In3SbS3 (Cm)

In3SbS3 was built from In3AsS3 (Cm; itself a constructed crystal) by replacing As by Sb.

Structure relaxed by r2SCAN in our DFT code. Relaxed separately: the hybrid HSE06 (our DFT code), PBEsol (our DFT code) and the machine-learned potential PET-OMAD-S.

Computing times, on virtual CPUs of a shared AMD EPYC server
Method | k-points | One run
r2SCAN (our DFT code) | 10×10×6 | 2.3 min on 2 CPUs
PBEsol (our DFT code) | 10×10×6 | 2.6 min on 1 CPU
r2SCAN+SOC (our DFT code) | 10×10×6 | 2.9 min on 6 CPUs
TASK (VASP) | 10×10×6 | not given
M06-SX (VASP) | 4×4×2 | not given
HSE06 (our DFT code) | 4×4×2 | 2.1 min on 1 CPU
PET-OMAD-S | n/a | under 1 s on 1 CPU
One run is the wall time to compute the 7-atom cell from scratch, at fixed geometry with those k-points, plus any analysis of its bands, orbitals and charges, which differs between methods. Semilocal runs correct the energies, forces and stresses of M06-SX (VASP) and HSE06 (our DFT code) for a coarse k-mesh, and a single run's time leaves them out.

Spin-orbit coupling is left out of the properties listed below, though the crystal holds Sb. The formation energy's elemental references include the S8 molecule. The HSE06 k-mesh is coarse, which can put its gap about 0.05 eV off. The density of states is a broadened average over interpolated bands, and can be 20% or more from the value at the Fermi level itself.

The crystal is monoclinic (Cm). Its primitive cell in extended XYZ format, in Å:
7
Lattice="-1.3856 -2.0983 -7.0734 -1.3856 2.0983 -7.0734 7.3539 0 0.0583" pbc="T T T"
S 0.03 0 -2.537
S 2.307 0 -9.411
S -0.403 0 -13.279
Sb 4.768 0 -5.816
In 0.036 0 -0.129
In 5.036 0 -3.014
In 2.22 0 -6.91

Property | r2SCAN | HSE06 | PBEsol | PET-OMAD-S
Band gap (eV) | 0.27 | 0.64 | 0.00 | n/a
Formation energy (eV/atom) | −0.540 | −0.482 | −0.352 | −0.352
Volume per atom (Å³) | 31.14 | 31.46 | 30.51 | 30.71
Density of states at E_F (states/eV per atom) | n/a | n/a | 0.04 | n/a
Highest phonon at Γ (cm⁻¹) | 340 | n/a | 334 | 334

At 0 K, r2SCAN finds no imaginary vibration at the zone centre, though PBEsol finds almost no stiffness against one strain.